Relaxed surfaces of Ca2NbO4 (Pbam)

Miller indices refer to the conventional cell with roughly a = 5.8 Å, b = 9.9 Å, c = 3.2 Å. A slab's termination, or an adsorbate's site, needn't be the most stable one. Unless it was free, the lattice is the bulk crystal's, which may come from another functional.

A (011) slab (24 Ca, 12 Nb and 48 O atoms, net moment 1 μB), relaxed in r2SCAN with the first 36 atoms held:
84
Lattice="11.4396 0 0 -5.7198 10.1416 0 0 0 23.9538" pbc="T T F"
Ca -3.275 9.583 8.948
Ca 2.445 9.583 8.948
O 2.115 4.396 8.988
O 7.834 4.396 8.988
O -0.745 3.32 9.355
O 4.974 3.32 9.355
Ca -0.415 8.275 9.395
Ca 5.305 8.275 9.395
O 1.535 7.089 9.8
O 7.255 7.089 9.8
Nb 0 1.587 9.947
Nb 5.72 1.587 9.947
O -1.535 6.228 10.093
O 4.185 6.228 10.093
Ca 0.415 5.041 10.498
Ca 6.134 5.041 10.498
O -4.974 9.996 10.538
O 0.745 9.996 10.538
Ca 3.275 3.733 10.945
Ca 8.994 3.733 10.945
O -2.115 8.92 10.905
O 3.605 8.92 10.905
O 1.325 2.547 11.35
O 7.044 2.547 11.35
Nb -2.86 7.187 11.497
Nb 2.86 7.187 11.497
O 4.395 1.686 11.644
O 10.115 1.686 11.644
Ca 2.445 0.5 12.049
Ca 8.165 0.5 12.049
O 2.115 5.455 12.088
O 7.834 5.455 12.088
O -0.745 4.378 12.456
O 4.974 4.378 12.456
Ca -0.415 9.333 12.495
Ca 5.305 9.333 12.495
O -0.631 2.312 6.445
O 5.094 2.313 6.445
Ca -0.452 7.317 6.393
Ca 5.274 7.321 6.393
O 1.335 6.154 7.085
O 7.054 6.156 7.09
O -1.586 5.298 7.236
O 4.134 5.296 7.232
Nb -0.017 0.816 7.433
Nb 5.705 0.815 7.431
Ca 0.352 4.123 7.436
Ca 6.075 4.124 7.436
O 0.542 9.11 7.423
O 6.261 9.111 7.427
Ca 3.352 2.858 7.815
Ca 9.072 2.861 7.817
O -2.096 7.89 7.873
O 3.623 7.889 7.875
O 1.537 1.642 8.284
O 7.259 1.64 8.286
Nb -2.923 6.182 8.301
Nb 2.797 6.177 8.292
O 4.197 0.723 8.684
O 9.917 0.718 8.692
O -4.39 8.056 12.759
O 1.343 8.054 12.751
Nb -0.067 2.594 13.146
Nb 5.661 2.594 13.145
O 4.38 7.132 13.141
O -1.31 7.131 13.167
O 0.762 0.886 13.573
O 6.486 0.882 13.566
Ca 0.491 5.905 13.637
Ca 6.211 5.926 13.618
Ca 3.218 4.646 14.007
Ca -2.515 4.65 14.006
Nb -2.87 7.955 14.002
Nb 2.837 7.965 14.02
O -2.325 9.81 14.019
O 3.411 9.8 14.017
O 1.273 3.48 14.21
O 6.991 3.473 14.212
O 4.196 2.62 14.357
O 9.912 2.616 14.353
Ca 2.414 1.46 15.039
O -3.498 6.459 14.992
O 2.243 6.462 15.002
Ca 8.125 1.447 15.061

A (011) slab (24 Ca, 12 Nb and 48 O atoms, net moment 4 μB), relaxed in r2SCAN with the first 24 atoms held:
84
Lattice="11.4396 0 0 -5.7198 10.1416 0 0 0 23.9538" pbc="T T F"
O -0.631 2.312 6.445
O 5.094 2.313 6.445
Ca -0.452 7.317 6.393
Ca 5.274 7.321 6.393
O 1.335 6.154 7.085
O 7.054 6.156 7.09
O -1.586 5.298 7.236
O 4.134 5.296 7.233
Nb -0.017 0.816 7.433
Nb 5.705 0.815 7.431
Ca 0.352 4.123 7.436
Ca 6.075 4.124 7.436
O 0.542 9.11 7.423
O 6.261 9.111 7.427
Ca 3.352 2.858 7.815
Ca 9.072 2.861 7.817
O -2.096 7.89 7.873
O 3.623 7.889 7.875
O 1.537 1.642 8.284
O 7.259 1.64 8.286
Nb -2.923 6.182 8.301
Nb 2.797 6.177 8.292
O 4.197 0.723 8.684
O 9.917 0.718 8.692
Ca -3.304 9.464 8.885
Ca 2.415 9.461 8.886
O 2.114 4.406 8.978
O 7.834 4.407 8.98
O -0.719 3.364 9.327
O 5.002 3.364 9.325
Ca -0.435 8.201 9.514
Ca 5.282 8.202 9.513
O 1.6 7.109 9.786
O 7.321 7.112 9.788
Nb 0.016 1.643 9.987
Nb 5.734 1.642 9.985
O -1.6 6.202 10.099
O 4.12 6.202 10.098
Ca 0.427 5.052 10.523
Ca 6.146 5.052 10.523
O -4.992 10.035 10.455
O 0.726 10.035 10.455
Ca 3.275 3.801 10.916
Ca 8.995 3.8 10.918
O -2.099 8.964 10.89
O 3.62 8.964 10.889
O 1.256 2.584 11.328
O 6.974 2.586 11.328
O 4.464 1.713 11.625
O 10.186 1.714 11.627
Nb -2.859 7.198 11.566
Nb 2.859 7.198 11.565
Ca 2.441 0.57 11.911
Ca 8.162 0.571 11.909
O 2.099 5.366 12.088
O 7.819 5.367 12.089
O -0.744 4.379 12.449
O 4.977 4.381 12.446
Ca -0.503 9.47 12.58
Ca 5.217 9.467 12.578
O -4.451 8.084 12.694
O 1.267 8.085 12.69
Nb -0.06 2.661 13.208
Nb 5.663 2.664 13.205
O -1.359 7.165 13.247
O 4.358 7.167 13.249
O 0.783 0.942 13.534
O 6.504 0.944 13.53
Ca 0.472 5.974 13.604
Ca 6.19 5.977 13.603
O -2.362 9.886 13.936
O 3.362 9.886 13.927
Ca -2.522 4.735 14.024
Ca 3.2 4.739 14.02
Nb -2.956 8.018 13.998
Nb 2.758 8.021 13.998
O 1.278 3.509 14.251
O 6.997 3.512 14.251
O 4.196 2.679 14.387
O 9.915 2.676 14.391
Ca 2.425 1.473 15.02
Ca 8.142 1.459 15.027
O -3.574 6.517 14.996
O 2.148 6.515 14.994

A (011) slab with H added as an adsorbate (24 Ca, 1 H, 12 Nb and 48 O atoms, net moment 3 μB), relaxed in r2SCAN with the first 24 atoms held:
85
Lattice="11.4396 0 0 -5.7198 10.1416 0 0 0 23.9538" pbc="T T F"
O -0.631 2.312 6.445
O 5.094 2.313 6.445
Ca -0.452 7.317 6.393
Ca 5.274 7.321 6.393
O 1.335 6.154 7.085
O 7.054 6.156 7.09
O -1.586 5.298 7.236
O 4.134 5.296 7.233
Nb -0.017 0.816 7.433
Nb 5.705 0.815 7.431
Ca 0.352 4.123 7.436
Ca 6.075 4.124 7.436
O 0.542 9.11 7.423
O 6.261 9.111 7.427
Ca 3.352 2.858 7.815
Ca 9.072 2.861 7.817
O -2.096 7.89 7.873
O 3.623 7.889 7.875
O 1.537 1.642 8.284
O 7.259 1.64 8.286
Nb -2.923 6.182 8.301
Nb 2.797 6.177 8.292
O 4.197 0.723 8.684
O 9.917 0.718 8.692
Ca -3.304 9.453 8.891
Ca 2.412 9.46 8.879
O 2.116 4.406 8.976
O 7.834 4.403 8.969
O -0.718 3.366 9.321
O 5.004 3.367 9.319
Ca -0.447 8.189 9.515
Ca 5.287 8.199 9.518
O 1.597 7.107 9.784
O 7.331 7.111 9.81
Nb 0.014 1.643 9.981
Nb 5.735 1.643 9.98
O -1.604 6.201 10.126
O 4.12 6.201 10.098
O -5 10.037 10.449
O 0.722 10.033 10.45
Ca 0.427 5.058 10.518
Ca 6.153 5.052 10.497
Ca 3.281 3.805 10.911
Ca 9.002 3.808 10.895
O -2.095 8.948 10.882
O 3.61 8.964 10.884
O 1.255 2.591 11.322
O 6.981 2.577 11.321
O 4.467 1.732 11.614
O 10.183 1.712 11.625
Nb 2.848 7.195 11.553
Nb -2.867 7.211 11.661
Ca 2.448 0.569 11.882
Ca 8.153 0.576 11.89
O 7.813 5.346 12.052
O 2.109 5.363 12.086
O -0.734 4.384 12.427
O 4.987 4.385 12.444
Ca -0.512 9.456 12.556
Ca 5.2 9.502 12.577
O -4.486 8.143 12.729
O 1.242 8.055 12.685
Nb -0.041 2.674 13.192
Nb 5.663 2.662 13.198
O 4.34 7.167 13.221
O 6.498 0.936 13.528
O 0.786 0.958 13.52
Ca 6.19 6.025 13.51
O -1.385 7.1 13.488
Ca 0.479 5.954 13.627
O -2.325 9.945 13.843
O 3.336 9.891 13.941
Ca 3.219 4.746 14.018
Ca -2.502 4.764 13.955
Nb 2.749 8.018 13.978
Nb -2.969 8.11 14.009
O 1.287 3.525 14.243
O 7.023 3.489 14.23
O -1.515 2.709 14.377
O 4.214 2.69 14.4
Ca 2.432 1.452 15.009
Ca 8.154 1.513 14.97
O 2.163 6.525 15.004
O 7.74 6.379 15.145
H 7.629 6.632 16.063

A (011) slab with H added as an adsorbate (24 Ca, 1 H, 12 Nb and 48 O atoms, net moment 0.9 μB), relaxed in r2SCAN with the first 24 atoms held:
85
Lattice="11.4396 0 0 -5.7198 10.1416 0 0 0 23.9538" pbc="T T F"
O -0.631 2.312 6.445
O 5.094 2.313 6.445
Ca -0.452 7.317 6.393
Ca 5.274 7.321 6.393
O 1.335 6.154 7.085
O 7.054 6.156 7.09
O -1.586 5.298 7.236
O 4.134 5.296 7.233
Nb -0.017 0.816 7.433
Nb 5.705 0.815 7.431
Ca 0.352 4.123 7.436
Ca 6.075 4.124 7.436
O 0.542 9.11 7.423
O 6.261 9.111 7.427
Ca 3.352 2.858 7.815
Ca 9.072 2.861 7.817
O -2.096 7.89 7.873
O 3.623 7.889 7.875
O 1.537 1.642 8.284
O 7.259 1.64 8.286
Nb -2.923 6.182 8.301
Nb 2.797 6.177 8.292
O 4.197 0.723 8.684
O 9.917 0.718 8.692
Ca -3.3 9.464 8.895
Ca 2.406 9.481 8.851
O 2.11 4.408 8.983
O 7.835 4.413 8.994
O -0.723 3.363 9.336
O 5.01 3.372 9.332
Ca -0.448 8.21 9.513
Ca 5.297 8.198 9.499
O 1.574 7.106 9.777
O 7.317 7.114 9.798
Nb 0.026 1.649 9.987
Nb 5.741 1.646 9.992
O -1.603 6.198 10.104
O 4.087 6.195 10.05
O 0.736 10.035 10.447
Ca 0.415 5.044 10.528
O -4.986 10.033 10.46
Ca 6.152 5.073 10.579
Ca 3.3 3.797 10.911
Ca 8.992 3.81 10.939
O 3.576 8.935 10.869
O -2.085 8.966 10.902
O 1.27 2.604 11.324
O 6.988 2.582 11.339
Nb 2.855 7.203 11.494
O 4.481 1.734 11.616
O 10.207 1.689 11.638
Nb -2.847 7.199 11.587
Ca 8.162 0.532 11.925
Ca 2.501 0.575 11.925
O 2.154 5.423 12.069
O 7.81 5.383 12.137
O -0.711 4.395 12.467
O 4.993 4.375 12.502
Ca 5.295 9.518 12.529
Ca -0.417 9.404 12.604
O 1.405 8.069 12.685
O 4.441 7.133 12.76
O -4.402 8.124 12.752
Nb -0.034 2.669 13.217
Nb 5.708 2.656 13.22
O -1.302 7.193 13.226
O 6.544 0.925 13.525
O 0.833 0.957 13.531
Ca 0.542 6.059 13.603
Ca 6.14 6.09 13.741
O 3.403 9.814 13.92
O -2.294 9.882 13.934
Ca 3.214 4.602 14.042
Ca -2.513 4.726 14.039
Nb -2.897 8.021 14.021
Nb 3.138 7.901 14.077
O 1.292 3.508 14.276
O 7.035 3.463 14.294
O 4.233 2.61 14.393
O 9.932 2.644 14.381
O 2.295 6.463 14.93
Ca 8.167 1.425 15.015
O -3.484 6.515 15.018
Ca 2.466 1.408 15.066
H 4.676 7.642 15.179

A (011) slab with H added as an adsorbate (24 Ca, 1 H, 12 Nb and 48 O atoms, net moment 1 μB), relaxed in r2SCAN with the first 24 atoms held:
85
Lattice="11.4396 0 0 -5.7198 10.1416 0 0 0 23.9538" pbc="T T F"
O -0.631 2.312 6.445
O 5.094 2.313 6.445
Ca -0.452 7.317 6.393
Ca 5.274 7.321 6.393
O 1.335 6.154 7.085
O 7.054 6.156 7.09
O -1.586 5.298 7.236
O 4.134 5.296 7.233
Nb -0.017 0.816 7.433
Nb 5.705 0.815 7.431
Ca 0.352 4.123 7.436
Ca 6.075 4.124 7.436
O 0.542 9.11 7.423
O 6.261 9.111 7.427
Ca 3.352 2.858 7.815
Ca 9.072 2.861 7.817
O -2.096 7.89 7.873
O 3.623 7.889 7.875
O 1.537 1.642 8.284
O 7.259 1.64 8.286
Nb -2.923 6.182 8.301
Nb 2.797 6.177 8.292
O 4.197 0.723 8.684
O 9.917 0.718 8.692
Ca -3.307 9.446 8.891
Ca 2.409 9.48 8.862
O 2.117 4.423 9.001
O 7.836 4.394 8.972
O -0.707 3.364 9.329
O 4.993 3.373 9.329
Ca -0.441 8.197 9.524
Ca 5.305 8.203 9.5
O 7.293 7.095 9.727
O 1.611 7.12 9.798
Nb 0.029 1.653 9.998
Nb 5.738 1.655 9.987
O -1.595 6.17 10.079
O 4.096 6.213 10.097
O 0.752 10.052 10.444
Ca 6.17 5.063 10.521
O -5.012 10.026 10.462
Ca 0.411 5.051 10.569
Ca 3.286 3.782 10.935
Ca 9.011 3.831 10.913
O -2.106 8.945 10.871
O 3.593 8.919 10.942
O 1.27 2.601 11.333
O 6.977 2.619 11.319
Nb 2.857 7.186 11.503
O 4.468 1.711 11.619
O 10.2 1.742 11.626
Nb -2.76 7.184 11.641
Ca 2.448 0.498 11.927
Ca 8.2 0.625 11.907
O 7.824 5.376 12.079
O 2.124 5.465 12.122
O -0.718 4.394 12.501
O 4.979 4.412 12.46
Ca 5.319 9.413 12.605
Ca -0.47 9.547 12.552
O 1.301 8.104 12.681
O -4.286 8.094 12.762
Nb -0.049 2.669 13.242
Nb 5.68 2.699 13.217
O 4.323 7.228 13.163
O 0.799 0.942 13.526
O 6.553 0.983 13.495
Ca 6.234 6.101 13.58
Ca 0.3 6.17 13.697
O -2.321 9.881 13.898
O 3.432 9.87 13.897
Ca -2.569 4.638 14.049
Ca 3.175 4.725 14.04
Nb 2.74 8.065 14.032
Nb -2.628 7.911 14.112
O 1.302 3.474 14.297
O 6.965 3.507 14.314
O 9.923 2.611 14.409
O 4.198 2.678 14.387
Ca 2.469 1.417 14.965
O -3.517 6.456 14.967
O 2.213 6.538 14.979
Ca 8.129 1.362 15.074
O -0.775 7.632 15.063
H -0.473 8.005 15.899

A (011) slab with H added as an adsorbate (24 Ca, 1 H, 12 Nb and 48 O atoms, net moment 1 μB), relaxed in r2SCAN with the first 24 atoms held:
85
Lattice="11.4396 0 0 -5.7198 10.1416 0 0 0 23.9538" pbc="T T F"
O -0.631 2.312 6.445
O 5.094 2.313 6.445
Ca -0.452 7.317 6.393
Ca 5.274 7.321 6.393
O 1.335 6.154 7.085
O 7.054 6.156 7.09
O -1.586 5.298 7.236
O 4.134 5.296 7.233
Nb -0.017 0.816 7.433
Nb 5.705 0.815 7.431
Ca 0.352 4.123 7.436
Ca 6.075 4.124 7.436
O 0.542 9.11 7.423
O 6.261 9.111 7.427
Ca 3.352 2.858 7.815
Ca 9.072 2.861 7.817
O -2.096 7.89 7.873
O 3.623 7.889 7.875
O 1.537 1.642 8.284
O 7.259 1.64 8.286
Nb -2.923 6.182 8.301
Nb 2.797 6.177 8.292
O 4.197 0.723 8.684
O 9.917 0.718 8.692
Ca -3.305 9.446 8.893
Ca 2.41 9.48 8.861
O 2.118 4.422 9.001
O 7.837 4.395 8.973
O -0.706 3.365 9.329
O 4.994 3.373 9.329
Ca -0.438 8.198 9.525
Ca 5.307 8.203 9.497
O 7.297 7.096 9.729
O 1.613 7.118 9.797
Nb 0.029 1.653 9.999
Nb 5.736 1.655 9.989
O -1.592 6.17 10.082
O 4.104 6.21 10.097
O 0.752 10.053 10.445
Ca 6.171 5.064 10.523
O -5.01 10.027 10.462
Ca 0.416 5.05 10.57
Ca 3.289 3.784 10.936
Ca 9.013 3.831 10.912
O -2.101 8.944 10.874
O 3.598 8.92 10.938
O 1.273 2.601 11.332
O 6.978 2.62 11.316
Nb 2.865 7.187 11.502
O 4.47 1.717 11.623
O 10.201 1.746 11.628
Nb -2.754 7.182 11.641
Ca 2.452 0.5 11.926
Ca 8.203 0.622 11.9
O 7.826 5.378 12.081
O 2.126 5.464 12.122
O -0.716 4.394 12.504
O 4.986 4.415 12.466
Ca 5.325 9.411 12.599
Ca -0.468 9.539 12.569
O 1.309 8.103 12.667
O -4.273 8.095 12.769
Nb -0.047 2.669 13.246
Nb 5.682 2.701 13.219
O 4.332 7.234 13.162
O 0.797 0.942 13.525
O 6.557 0.983 13.49
Ca 6.242 6.107 13.586
Ca 0.306 6.179 13.69
O -2.325 9.892 13.898
O 3.442 9.876 13.891
Ca -2.564 4.637 14.045
Ca 3.177 4.729 14.04
Nb 2.743 8.071 14.026
Nb -2.621 7.918 14.113
O 1.309 3.47 14.298
O 6.976 3.497 14.317
O 9.93 2.614 14.419
O 4.208 2.682 14.395
Ca 2.47 1.427 14.959
O -3.498 6.462 14.973
O 2.22 6.546 14.978
O -0.727 7.725 15.001
Ca 8.131 1.366 15.06
H -0.386 8.184 15.778

A (011) slab (24 Ca, 12 Nb and 48 O atoms, net moment 2 μB), relaxed in r2SCAN with the first 24 atoms held:
84
Lattice="11.4396 0 0 -5.7198 10.1416 0 0 0 23.9538" pbc="T T F"
O -0.631 2.312 6.445
O 5.094 2.313 6.445
Ca -0.452 7.317 6.393
Ca 5.274 7.321 6.393
O 1.335 6.154 7.085
O 7.054 6.156 7.09
O -1.586 5.298 7.236
O 4.134 5.296 7.233
Nb -0.017 0.816 7.433
Nb 5.705 0.815 7.431
Ca 0.352 4.123 7.436
Ca 6.075 4.124 7.436
O 0.542 9.11 7.423
O 6.261 9.111 7.427
Ca 3.352 2.858 7.815
Ca 9.072 2.861 7.817
O -2.096 7.89 7.873
O 3.623 7.889 7.875
O 1.537 1.642 8.284
O 7.259 1.64 8.286
Nb -2.923 6.182 8.301
Nb 2.797 6.177 8.292
O 4.197 0.723 8.684
O 9.917 0.718 8.692
Ca -3.301 9.454 8.899
Ca 2.41 9.484 8.861
O 2.117 4.422 9.001
O 7.836 4.397 8.978
O -0.709 3.366 9.33
O 4.997 3.367 9.331
Ca -0.432 8.219 9.537
Ca 5.309 8.206 9.49
O 7.305 7.103 9.741
O 1.617 7.119 9.796
Nb 5.731 1.642 10
Nb 0.024 1.653 9.998
O -1.605 6.173 10.067
O 4.113 6.208 10.086
O 0.755 10.048 10.45
Ca 6.169 5.051 10.533
O -5.007 10.029 10.473
Ca 0.414 5.052 10.564
Ca 3.29 3.779 10.934
Ca 8.999 3.81 10.925
O 3.61 8.919 10.933
O -2.095 8.965 10.885
O 1.257 2.614 11.333
O 6.969 2.606 11.332
Nb 2.879 7.184 11.491
O 4.462 1.724 11.631
O 10.188 1.752 11.621
Nb -2.753 7.172 11.589
Ca 2.46 0.514 11.941
Ca 8.184 0.604 11.91
O 7.823 5.365 12.092
O 2.141 5.461 12.111
O -0.735 4.422 12.497
O 4.981 4.407 12.474
Ca 5.349 9.403 12.599
O 1.34 8.101 12.657
Ca -0.486 9.47 12.692
O -4.202 8.074 12.798
O 4.362 7.237 13.134
Nb -0.06 2.684 13.227
Nb 5.676 2.687 13.229
O 0.771 0.962 13.526
O 6.542 0.967 13.523
Ca 6.252 6.094 13.592
Ca 0.351 6.149 13.679
O -2.415 9.928 13.946
O 3.438 9.878 13.881
Ca 3.193 4.719 14.037
Nb 2.78 8.061 14.017
Ca -2.566 4.676 14.073
O 1.292 3.502 14.279
O 6.982 3.503 14.306
Nb -2.633 7.97 14.263
O 9.919 2.644 14.402
O 4.199 2.675 14.404
O -0.843 7.7 14.65
Ca 2.416 1.471 14.998
O -3.551 6.491 15.04
O 2.248 6.543 14.969
Ca 8.16 1.382 15.067

A (011) slab with N added as an adsorbate (24 Ca, 1 N, 12 Nb and 48 O atoms, net moment 0.9 μB), relaxed in RPBE with the first 52 atoms held:
85
Lattice="11.6485 0 0 -5.8243 10.3924 0 0 0 23.987" pbc="T T F"
O -0.646 2.307 6.425
O 5.179 2.307 6.425
Ca -0.457 7.447 6.363
Ca 5.368 7.447 6.363
O 1.371 6.251 7.052
O 7.195 6.251 7.052
O -1.617 5.394 7.205
O 4.207 5.394 7.205
Nb -0.022 0.796 7.42
Nb 5.802 0.796 7.42
Ca 0.344 4.192 7.399
Ca 6.168 4.192 7.399
O 0.508 9.32 7.364
O 6.332 9.32 7.364
Ca 3.412 2.859 7.825
Ca 9.236 2.858 7.825
O -2.152 8.014 7.869
O 3.672 8.014 7.869
O 1.561 1.605 8.266
O 7.385 1.605 8.266
Nb -2.977 6.273 8.27
Nb 2.848 6.273 8.27
O 4.274 0.689 8.677
O 10.099 0.689 8.677
O 2.179 4.472 8.993
O 8.003 4.472 8.993
Ca -3.339 9.781 8.956
Ca 2.485 9.781 8.956
O -0.733 3.321 9.377
O 5.091 3.321 9.377
Ca -0.427 8.404 9.414
Ca 5.397 8.404 9.414
O 1.542 7.183 9.821
O 7.366 7.183 9.821
Nb 0 1.558 9.964
Nb 5.824 1.558 9.964
O -1.542 6.325 10.107
O 4.283 6.325 10.107
Ca 0.427 5.104 10.514
Ca 6.251 5.104 10.514
O -5.091 10.188 10.552
O 0.733 10.188 10.552
O -2.179 9.036 10.935
O 3.645 9.036 10.935
Ca 3.339 3.727 10.973
Ca 9.163 3.727 10.973
O 1.37 2.507 11.38
O 7.195 2.507 11.38
Nb -2.912 7.273 11.523
Nb 2.912 7.273 11.523
O 4.454 1.648 11.666
O 10.278 1.648 11.666
Ca 2.437 0.518 12.005
Ca 8.302 0.497 12.047
O 2.135 5.476 12.061
O 8.02 5.515 12.153
O 5.077 4.377 12.471
O -0.779 4.35 12.567
Ca 5.273 9.512 12.673
Ca -0.388 9.568 12.695
O -4.487 8.149 12.808
O 1.549 8.125 12.774
O 4.277 7.159 12.893
O -1.367 7.331 13.184
Nb -0.139 2.581 13.304
Nb 5.747 2.648 13.281
O 0.752 0.845 13.635
O 6.58 0.922 13.611
Ca 0.51 6.098 13.633
Ca 6.196 6.097 13.66
O 3.481 9.964 13.924
Ca 3.207 4.745 14.073
Nb -2.966 8.072 14.062
Ca 9 4.609 14.162
O -2.45 9.931 14.172
O 1.267 3.412 14.326
O 6.989 3.606 14.337
O 4.241 2.631 14.457
O 10.072 2.563 14.523
Nb 2.649 8.333 14.799
Ca 2.421 1.463 15.061
O 2.171 6.432 15.071
O -3.549 6.589 15.08
Ca 8.232 1 15.273
N 1.812 9.306 16.019

A (011) slab with N added as an adsorbate (24 Ca, 1 N, 12 Nb and 48 O atoms, net moment 0.9 μB), relaxed in RPBE with the first 52 atoms held:
85
Lattice="11.6485 0 0 -5.8243 10.3924 0 0 0 23.987" pbc="T T F"
O -0.646 2.307 6.425
O 5.179 2.307 6.425
Ca -0.457 7.447 6.363
Ca 5.368 7.447 6.363
O 1.371 6.251 7.052
O 7.195 6.251 7.052
O -1.617 5.394 7.205
O 4.207 5.394 7.205
Nb -0.022 0.796 7.42
Nb 5.802 0.796 7.42
Ca 0.344 4.192 7.399
Ca 6.168 4.192 7.399
O 0.508 9.32 7.364
O 6.332 9.32 7.364
Ca 3.412 2.859 7.825
Ca 9.236 2.858 7.825
O -2.152 8.014 7.869
O 3.672 8.014 7.869
O 1.561 1.605 8.266
O 7.385 1.605 8.266
Nb -2.977 6.273 8.27
Nb 2.848 6.273 8.27
O 4.274 0.689 8.677
O 10.099 0.689 8.677
O 2.179 4.472 8.993
O 8.003 4.472 8.993
Ca -3.339 9.781 8.956
Ca 2.485 9.781 8.956
O -0.733 3.321 9.377
O 5.091 3.321 9.377
Ca -0.427 8.404 9.414
Ca 5.397 8.404 9.414
O 1.542 7.183 9.821
O 7.366 7.183 9.821
Nb 0 1.558 9.964
Nb 5.824 1.558 9.964
O -1.542 6.325 10.107
O 4.283 6.325 10.107
Ca 0.427 5.104 10.514
Ca 6.251 5.104 10.514
O -5.091 10.188 10.552
O 0.733 10.188 10.552
O -2.179 9.036 10.935
O 3.645 9.036 10.935
Ca 3.339 3.727 10.973
Ca 9.163 3.727 10.973
O 1.37 2.507 11.38
O 7.195 2.507 11.38
Nb -2.912 7.273 11.523
Nb 2.912 7.273 11.523
O 4.454 1.648 11.666
O 10.278 1.648 11.666
Ca 2.461 0.514 11.993
Ca 8.31 0.42 12.05
O 2.213 5.453 12.094
O 8.085 5.519 12.156
O 1.484 8.09 12.501
O -0.697 4.378 12.563
O 5.139 4.385 12.565
Ca -0.399 9.593 12.622
Ca 5.321 9.57 12.683
O -4.465 8.154 12.836
O 4.203 7.272 12.995
O -1.331 7.375 13.137
Nb -0.038 2.617 13.277
Nb 5.826 2.647 13.299
O 0.814 0.86 13.619
O 6.637 0.859 13.631
Ca 0.582 6.223 13.59
Ca 6.163 6.247 13.943
Ca -2.576 4.628 14.128
Nb -2.915 8.078 14.064
O 3.542 9.862 14.087
Ca 3.272 4.706 14.15
O -2.386 9.935 14.183
O 1.353 3.4 14.344
O 7.148 3.447 14.379
O 4.33 2.604 14.493
O 10.151 2.564 14.489
Nb 3.452 7.975 14.942
Ca 8.397 1.13 15.145
Ca 2.487 1.434 15.072
O 2.21 6.497 15.088
O -3.353 6.576 15.1
N 4.994 7.401 15.594

A (011) slab (24 Ca, 12 Nb and 48 O atoms, net moment 2 μB), relaxed in RPBE with the first 52 atoms held:
84
Lattice="11.6485 0 0 -5.8243 10.3924 0 0 0 23.987" pbc="T T F"
O -0.646 2.307 6.425
O 5.179 2.307 6.425
Ca -0.457 7.447 6.363
Ca 5.368 7.447 6.363
O 1.371 6.251 7.052
O 7.195 6.251 7.052
O -1.617 5.394 7.205
O 4.207 5.394 7.205
Nb -0.022 0.796 7.42
Nb 5.802 0.796 7.42
Ca 0.344 4.192 7.399
Ca 6.168 4.192 7.399
O 0.508 9.32 7.364
O 6.332 9.32 7.364
Ca 3.412 2.859 7.825
Ca 9.236 2.858 7.825
O -2.152 8.014 7.869
O 3.672 8.014 7.869
O 1.561 1.605 8.266
O 7.385 1.605 8.266
Nb -2.977 6.273 8.27
Nb 2.848 6.273 8.27
O 4.274 0.689 8.677
O 10.099 0.689 8.677
O 2.179 4.472 8.993
O 8.003 4.472 8.993
Ca -3.339 9.781 8.956
Ca 2.485 9.781 8.956
O -0.733 3.321 9.377
O 5.091 3.321 9.377
Ca -0.427 8.404 9.414
Ca 5.397 8.404 9.414
O 1.542 7.183 9.821
O 7.366 7.183 9.821
Nb 0 1.558 9.964
Nb 5.824 1.558 9.964
O -1.542 6.325 10.107
O 4.283 6.325 10.107
Ca 0.427 5.104 10.514
Ca 6.251 5.104 10.514
O -5.091 10.188 10.552
O 0.733 10.188 10.552
O -2.179 9.036 10.935
O 3.645 9.036 10.935
Ca 3.339 3.727 10.973
Ca 9.163 3.727 10.973
O 1.37 2.507 11.38
O 7.195 2.507 11.38
Nb -2.912 7.273 11.523
Nb 2.912 7.273 11.523
O 4.454 1.648 11.666
O 10.278 1.648 11.666
Ca 8.298 0.445 12.027
Ca 2.461 0.514 11.998
O 2.214 5.453 12.102
O 8.04 5.517 12.156
O 5.126 4.377 12.544
O 1.442 8.068 12.486
O -0.714 4.38 12.563
Ca -0.396 9.552 12.648
Ca 5.315 9.572 12.638
O -4.482 8.165 12.801
O 4.269 7.269 12.978
O -1.368 7.329 13.19
Nb -0.066 2.616 13.284
Nb 5.802 2.623 13.284
O 0.791 0.862 13.615
O 6.618 0.852 13.616
Ca 0.577 6.215 13.604
Ca 6.146 6.201 13.779
O 3.494 9.878 14.027
Ca 9.037 4.642 14.132
Ca 3.264 4.676 14.125
Nb -2.965 8.078 14.064
O -2.417 9.93 14.172
O 1.317 3.405 14.359
O 7.122 3.435 14.366
O 4.299 2.585 14.469
O 10.114 2.561 14.484
Nb 3.235 8.088 14.852
Ca 8.335 1.138 15.148
Ca 2.452 1.424 15.076
O 2.249 6.503 15.119
O -3.505 6.582 15.079
